Relaxed surfaces of CaSc4O6 (C2/m)

Miller indices refer to the conventional cell with roughly a = 10.4 Å, b = 3.1 Å, c = 15.8 Å, beta = 93.3°. A slab's termination, or an adsorbate's site, needn't be the most stable one. Unless it was free, the lattice is the bulk crystal's, which may come from another functional.

A (20-5) slab (12 Ca, 72 O and 48 Sc atoms), relaxed in RPBE:
132
Lattice="6.323 0 0 1.5807 30.1337 0 0 0 23.5958" pbc="T T F"
O 3.153 7.423 7.784
O 6.332 7.424 7.783
Ca 4.742 21.877 7.763
O 4.742 4.533 7.895
O 3.152 23.313 8.204
O 6.33 23.316 8.209
O 3.161 29.098 8.217
O 6.323 29.089 8.221
O 3.172 20.038 8.339
O 6.314 20.039 8.339
O 4.74 26.18 8.336
O 1.583 26.18 8.359
Sc 4.742 6.486 8.6
Sc 1.581 6.559 8.655
Sc 3.173 9.258 8.72
Sc 6.31 9.258 8.717
Sc 3.183 3.644 8.796
Sc 6.302 3.644 8.795
O 3.16 17.195 8.871
O 6.325 17.195 8.871
Sc 1.581 18.824 8.901
Sc 4.743 18.863 8.946
Sc 4.737 28.072 8.943
Sc 1.581 0.848 9.02
Ca 1.581 12.405 9.039
Ca 4.742 12.402 9.035
Sc 3.169 25.029 8.985
Sc 6.315 25.035 8.987
Sc 1.586 28.071 8.953
Sc 4.743 0.797 9.07
Ca 1.579 21.939 9.056
O 3.162 14.26 9.224
O 6.322 14.26 9.224
Sc 1.581 15.73 9.197
Sc 4.742 15.737 9.195
O 4.742 8.368 9.84
O 1.581 8.353 9.868
O 3.159 11.02 9.935
O 6.325 11.02 9.934
O 3.192 5.582 10.144
O 6.293 5.583 10.144
O 1.581 2.836 10.303
O 4.742 2.894 10.391
O 3.163 0.048 10.523
O 6.321 0.047 10.523
O 3.164 27.48 10.587
O 6.321 27.47 10.589
O 1.581 24.592 10.7
O 4.742 24.645 10.728
O 1.581 19.071 10.908
O 4.742 19.052 10.933
O 3.093 21.768 11.087
O 6.391 21.768 11.087
O 1.581 15.817 11.177
O 4.742 15.82 11.177
Sc 1.581 4.909 11.452
Sc 3.16 2.06 11.608
Sc 6.325 2.059 11.607
Sc 4.742 4.857 11.614
Ca 3.162 8.036 11.71
Ca 6.323 8.036 11.709
Sc 3.162 14.37 11.688
Sc 6.323 14.37 11.688
O 1.581 12.847 11.798
O 4.742 12.847 11.798
Sc 1.581 26.474 11.821
Sc 4.742 26.484 11.806
Sc 6.323 29.344 11.79
Sc 3.161 29.354 11.775
Sc 3.162 11.324 11.908
Sc 6.323 11.324 11.907
Ca 3.162 17.659 11.887
Ca 6.323 17.658 11.885
Sc 4.742 20.837 11.982
Sc 3.16 23.635 11.989
Sc 6.325 23.634 11.987
Sc 1.581 20.785 12.144
O 1.581 9.877 12.419
O 4.742 9.875 12.419
O 3.093 3.926 12.509
O 6.392 3.926 12.509
O 1.581 6.623 12.688
O 4.742 6.643 12.663
O 4.743 1.049 12.868
O 1.581 1.103 12.895
O 1.578 28.348 13.009
O 4.744 28.358 13.007
O 3.164 25.647 13.073
O 6.321 25.646 13.073
O 4.743 22.8 13.205
O 1.58 22.858 13.293
O 3.192 20.112 13.452
O 6.293 20.112 13.452
O 3.159 14.675 13.662
O 6.325 14.674 13.661
O 1.58 17.341 13.728
O 4.742 17.326 13.756
Sc 1.581 9.964 14.399
Sc 4.742 9.957 14.401
O 3.162 11.434 14.371
O 6.322 11.434 14.372
Ca 1.582 3.755 14.54
Sc 4.742 24.898 14.525
Sc 3.17 0.66 14.609
Sc 6.315 0.665 14.611
Ca 1.581 13.29 14.557
Ca 4.742 13.292 14.561
Sc 1.581 24.846 14.576
Sc 3.157 27.757 14.642
Sc 4.742 6.831 14.65
Sc 1.58 6.87 14.694
O 3.16 8.499 14.725
O 6.324 8.499 14.725
Sc 6.328 27.756 14.653
Sc 6.302 22.05 14.799
Sc 3.182 22.05 14.801
Sc 3.174 16.436 14.878
Sc 6.311 16.437 14.876
Sc 1.581 19.135 14.941
Sc 4.742 19.208 14.996
O 3.159 29.647 15.237
O 3.171 5.656 15.257
O 6.313 5.656 15.257
O 6.325 29.648 15.26
O 3.155 2.378 15.387
O 6.333 2.382 15.392
O 1.581 26.73 15.379
O 4.742 26.739 15.375
O 4.742 21.161 15.7
Ca 4.742 3.817 15.833
O 3.153 18.271 15.812
O 6.332 18.271 15.812

A (20-5) slab with N added as an adsorbate (12 Ca, 1 N, 72 O and 48 Sc atoms), relaxed in RPBE with the first 83 atoms held:
133
Lattice="6.323 0 0 1.5807 30.1337 0 0 0 23.5958" pbc="T T F"
O 3.153 7.423 6.534
O 6.332 7.424 6.533
Ca 4.742 21.877 6.513
O 4.742 4.533 6.645
O 3.152 23.313 6.954
O 6.33 23.316 6.959
O 3.161 29.098 6.967
O 6.323 29.089 6.971
O 3.172 20.038 7.089
O 6.314 20.039 7.089
O 1.583 26.18 7.109
O 4.74 26.18 7.086
Sc 4.742 6.486 7.35
Sc 1.581 6.559 7.405
Sc 3.183 3.644 7.546
Sc 6.302 3.644 7.545
Sc 3.173 9.258 7.47
Sc 6.31 9.258 7.467
O 3.16 17.195 7.621
O 6.325 17.195 7.621
Sc 1.581 18.824 7.651
Sc 4.743 18.863 7.696
Sc 3.169 25.029 7.735
Sc 6.315 25.035 7.737
Sc 1.586 28.071 7.703
Sc 4.737 28.072 7.693
Sc 1.581 0.848 7.77
Sc 4.743 0.797 7.82
Ca 1.581 12.405 7.789
Ca 4.742 12.402 7.785
Ca 1.579 21.939 7.806
Sc 1.581 15.73 7.947
Sc 4.742 15.737 7.945
O 3.162 14.26 7.974
O 6.322 14.26 7.974
O 1.581 8.353 8.618
O 4.742 8.368 8.59
O 3.159 11.02 8.685
O 6.325 11.02 8.684
O 3.192 5.582 8.894
O 6.293 5.583 8.894
O 1.581 2.836 9.053
O 4.742 2.894 9.141
O 3.163 0.048 9.273
O 6.321 0.047 9.273
O 3.164 27.48 9.337
O 6.321 27.47 9.339
O 1.581 24.592 9.45
O 4.742 24.645 9.478
O 1.581 19.071 9.658
O 4.742 19.052 9.683
O 3.093 21.768 9.837
O 6.391 21.768 9.837
O 1.581 15.817 9.927
O 4.742 15.82 9.927
Sc 1.581 4.909 10.202
Sc 3.16 2.06 10.358
Sc 6.325 2.059 10.357
Sc 4.742 4.857 10.364
Sc 3.162 14.37 10.438
Sc 6.323 14.37 10.438
Ca 3.162 8.036 10.46
Ca 6.323 8.036 10.459
O 1.581 12.847 10.548
O 4.742 12.847 10.548
Sc 6.323 29.344 10.54
Sc 3.161 29.354 10.525
Ca 3.162 17.659 10.637
Ca 6.323 17.658 10.635
Sc 1.581 26.474 10.571
Sc 4.742 26.484 10.556
Sc 3.162 11.324 10.658
Sc 6.323 11.324 10.657
Sc 4.742 20.837 10.732
Sc 3.16 23.635 10.739
Sc 6.325 23.634 10.737
Sc 1.581 20.785 10.894
O 1.581 9.877 11.169
O 4.742 9.875 11.169
O 3.093 3.926 11.259
O 6.392 3.926 11.259
O 1.581 6.623 11.438
O 4.742 6.643 11.413
O 1.58 1.112 11.642
O 4.743 1.057 11.618
O 1.572 28.34 11.742
O 4.749 28.35 11.746
O 3.162 25.643 11.808
O 6.321 25.594 11.833
O 4.746 22.812 11.983
O 1.576 22.866 12.035
O 3.195 20.144 12.2
O 6.307 20.088 12.196
O 3.158 14.663 12.413
O 6.323 14.665 12.413
O 1.578 17.343 12.469
O 4.737 17.32 12.493
Sc 1.582 9.963 13.147
Sc 4.743 9.955 13.149
O 3.163 11.429 13.124
O 6.322 11.43 13.125
Ca 1.584 3.769 13.291
Ca 1.579 13.277 13.303
Ca 4.74 13.277 13.306
Sc 3.167 0.681 13.359
Sc 6.313 0.688 13.361
Sc 4.741 6.834 13.4
Sc 1.579 6.875 13.444
Sc 3.162 27.776 13.37
Sc 6.33 27.782 13.422
O 3.161 8.497 13.473
O 6.325 8.498 13.473
Sc 3.198 21.979 13.542
Sc 1.539 24.829 13.482
Sc 4.808 24.859 13.495
Sc 3.164 16.408 13.626
Sc 6.308 16.405 13.626
Sc 6.291 22.041 13.64
Sc 1.566 19.101 13.707
Sc 4.738 19.152 13.743
O 3.17 5.66 14.011
O 6.313 5.662 14.012
O 3.156 29.67 13.971
O 6.322 29.675 14.012
O 3.155 2.396 14.141
O 6.336 2.4 14.15
O 1.595 26.783 14.117
O 4.736 26.796 14.129
N 6.328 23.909 14.329
O 4.693 21.077 14.452
Ca 4.744 3.83 14.591
O 3.143 18.237 14.563
O 6.327 18.237 14.574

A (001) slab (4 Ca, 24 O and 16 Sc atoms), relaxed in RPBE:
44
Lattice="3.1615 0 0 0 10.4996 0 0 0 31.1043" pbc="T T F"
O 0 10.288 7.798
Sc 0 3.829 8.195
Sc 1.581 9.126 8.265
O 1.581 2.457 8.958
O 0 7.73 8.967
Sc 0 1.049 9.508
Sc 1.581 6.223 9.498
O 0 4.781 10.235
O 1.581 9.992 10.186
Sc 1.581 3.477 11.054
Sc 0 8.674 11.121
O 0 2.004 11.39
O 1.581 7.267 11.415
O 1.581 4.322 12.909
O 0 9.598 12.899
Ca 1.581 0.818 12.969
Ca 0 6.012 12.984
O 0 2.055 14.392
O 1.581 7.307 14.393
Sc 1.581 3.468 14.817
Sc 0 8.716 14.82
O 0 4.871 15.546
O 1.581 10.111 15.558
Sc 0 1.015 16.288
Sc 1.581 6.267 16.285
O 1.581 2.428 16.713
O 0 7.676 16.711
Ca 0 3.665 18.135
Ca 1.581 8.971 18.121
O 0 0.161 18.196
O 1.581 5.384 18.205
O 1.581 2.479 19.715
O 0 7.715 19.689
Sc 1.581 6.309 19.983
Sc 0 1.005 20.05
O 0 4.99 20.918
O 1.581 10.201 20.869
Sc 1.581 3.434 21.596
Sc 0 8.76 21.607
O 0 2.026 22.146
O 1.581 7.253 22.137
Sc 0 5.856 22.839
Sc 1.581 0.653 22.909
O 1.581 4.694 23.306

A (001) slab with N added as an adsorbate (8 Ca, 1 N, 48 O and 32 Sc atoms), relaxed in RPBE with the first 70 atoms held:
89
Lattice="6.323 0 0 0 10.4996 0 0 0 31.1043" pbc="T T F"
O 0 10.288 6.548
O 3.161 10.288 6.548
Sc 0 3.829 6.945
Sc 3.161 3.829 6.945
Sc 1.581 9.126 7.015
Sc 4.742 9.126 7.015
O 1.581 2.457 7.708
O 4.742 2.457 7.708
O 0 7.73 7.717
O 3.161 7.73 7.717
Sc 1.581 6.223 8.248
Sc 4.742 6.223 8.248
Sc 0 1.049 8.258
Sc 3.161 1.049 8.258
O 1.581 9.992 8.936
O 4.742 9.992 8.936
O 0 4.781 8.985
O 3.161 4.781 8.985
Sc 1.581 3.477 9.804
Sc 4.742 3.477 9.804
Sc 0 8.674 9.871
Sc 3.161 8.674 9.871
O 0 2.004 10.14
O 3.161 2.004 10.14
O 1.581 7.267 10.165
O 4.742 7.267 10.165
O 0 9.598 11.649
O 3.161 9.598 11.649
Ca 1.581 0.818 11.719
Ca 4.742 0.818 11.719
O 1.581 4.322 11.659
O 4.742 4.322 11.659
Ca 0 6.012 11.734
Ca 3.161 6.012 11.734
O 0 2.055 13.142
O 3.161 2.055 13.142
O 1.581 7.307 13.143
O 4.742 7.307 13.143
Sc 1.581 3.468 13.567
Sc 4.742 3.468 13.567
Sc 0 8.716 13.57
Sc 3.161 8.716 13.57
O 0 4.871 14.296
O 3.161 4.871 14.296
O 1.581 10.111 14.308
O 4.742 10.111 14.308
Sc 0 1.015 15.038
Sc 3.161 1.015 15.038
Sc 1.581 6.267 15.035
Sc 4.742 6.267 15.035
O 1.581 2.428 15.463
O 4.742 2.428 15.463
O 0 7.676 15.461
O 3.161 7.676 15.461
O 0 0.161 16.946
O 3.161 0.161 16.946
Ca 0 3.665 16.885
Ca 3.161 3.665 16.885
Ca 1.581 8.971 16.871
Ca 4.742 8.971 16.871
O 1.581 5.384 16.955
O 4.742 5.384 16.955
O 0 7.715 18.439
O 3.161 7.715 18.439
O 1.581 2.479 18.465
O 4.742 2.479 18.465
Sc 1.581 6.309 18.733
Sc 4.742 6.309 18.733
Sc 0 1.005 18.8
Sc 3.161 1.005 18.8
O 0 4.983 19.678
O 3.162 4.978 19.674
O 1.592 10.222 19.677
O 4.731 10.222 19.677
Sc 1.592 3.457 20.34
Sc 4.732 3.457 20.34
Sc 3.161 8.724 20.314
Sc 6.322 8.768 20.424
O 0 2.041 20.9
O 3.162 2.04 20.88
O 1.6 7.25 20.875
O 4.723 7.25 20.875
Sc 0 5.875 21.59
Sc 3.162 5.867 21.602
Sc 1.526 0.604 21.717
Sc 4.796 0.603 21.717
O 1.577 4.697 22.053
O 4.747 4.697 22.053
N 0 9.899 22.132

A (001) slab with N added as an adsorbate (8 Ca, 1 N, 48 O and 32 Sc atoms), relaxed in RPBE with the first 70 atoms held:
89
Lattice="6.323 0 0 0 10.4996 0 0 0 31.1043" pbc="T T F"
O 0 10.288 6.548
O 3.161 10.288 6.548
Sc 0 3.829 6.945
Sc 3.161 3.829 6.945
Sc 1.581 9.126 7.015
Sc 4.742 9.126 7.015
O 1.581 2.457 7.708
O 4.742 2.457 7.708
O 0 7.73 7.717
O 3.161 7.73 7.717
Sc 1.581 6.223 8.248
Sc 4.742 6.223 8.248
Sc 0 1.049 8.258
Sc 3.161 1.049 8.258
O 1.581 9.992 8.936
O 4.742 9.992 8.936
O 0 4.781 8.985
O 3.161 4.781 8.985
Sc 1.581 3.477 9.804
Sc 4.742 3.477 9.804
Sc 0 8.674 9.871
Sc 3.161 8.674 9.871
O 0 2.004 10.14
O 3.161 2.004 10.14
O 1.581 7.267 10.165
O 4.742 7.267 10.165
O 0 9.598 11.649
O 3.161 9.598 11.649
Ca 1.581 0.818 11.719
Ca 4.742 0.818 11.719
O 1.581 4.322 11.659
O 4.742 4.322 11.659
Ca 0 6.012 11.734
Ca 3.161 6.012 11.734
O 0 2.055 13.142
O 3.161 2.055 13.142
O 1.581 7.307 13.143
O 4.742 7.307 13.143
Sc 1.581 3.468 13.567
Sc 4.742 3.468 13.567
Sc 0 8.716 13.57
Sc 3.161 8.716 13.57
O 0 4.871 14.296
O 3.161 4.871 14.296
O 1.581 10.111 14.308
O 4.742 10.111 14.308
Sc 0 1.015 15.038
Sc 3.161 1.015 15.038
Sc 1.581 6.267 15.035
Sc 4.742 6.267 15.035
O 1.581 2.428 15.463
O 4.742 2.428 15.463
O 0 7.676 15.461
O 3.161 7.676 15.461
O 0 0.161 16.946
O 3.161 0.161 16.946
Ca 0 3.665 16.885
Ca 3.161 3.665 16.885
Ca 1.581 8.971 16.871
Ca 4.742 8.971 16.871
O 1.581 5.384 16.955
O 4.742 5.384 16.955
O 0 7.715 18.439
O 3.161 7.715 18.439
O 1.581 2.479 18.465
O 4.742 2.479 18.465
Sc 1.581 6.309 18.733
Sc 4.742 6.309 18.733
Sc 0 1.005 18.8
Sc 3.161 1.005 18.8
O 0 4.99 19.678
O 3.161 5.016 19.666
O 1.592 10.193 19.673
O 4.731 10.193 19.673
Sc 3.161 8.724 20.312
Sc 1.553 3.405 20.371
Sc 4.77 3.405 20.371
Sc 0 8.73 20.367
N 0 2.001 20.947
O 3.161 1.999 20.896
O 1.581 7.27 20.876
O 4.742 7.27 20.876
Sc 0 5.862 21.593
Sc 3.161 5.862 21.591
Sc 1.518 0.635 21.656
Sc 4.805 0.635 21.656
O 1.583 4.72 22.063
O 4.74 4.72 22.063
O 0 9.854 22.093
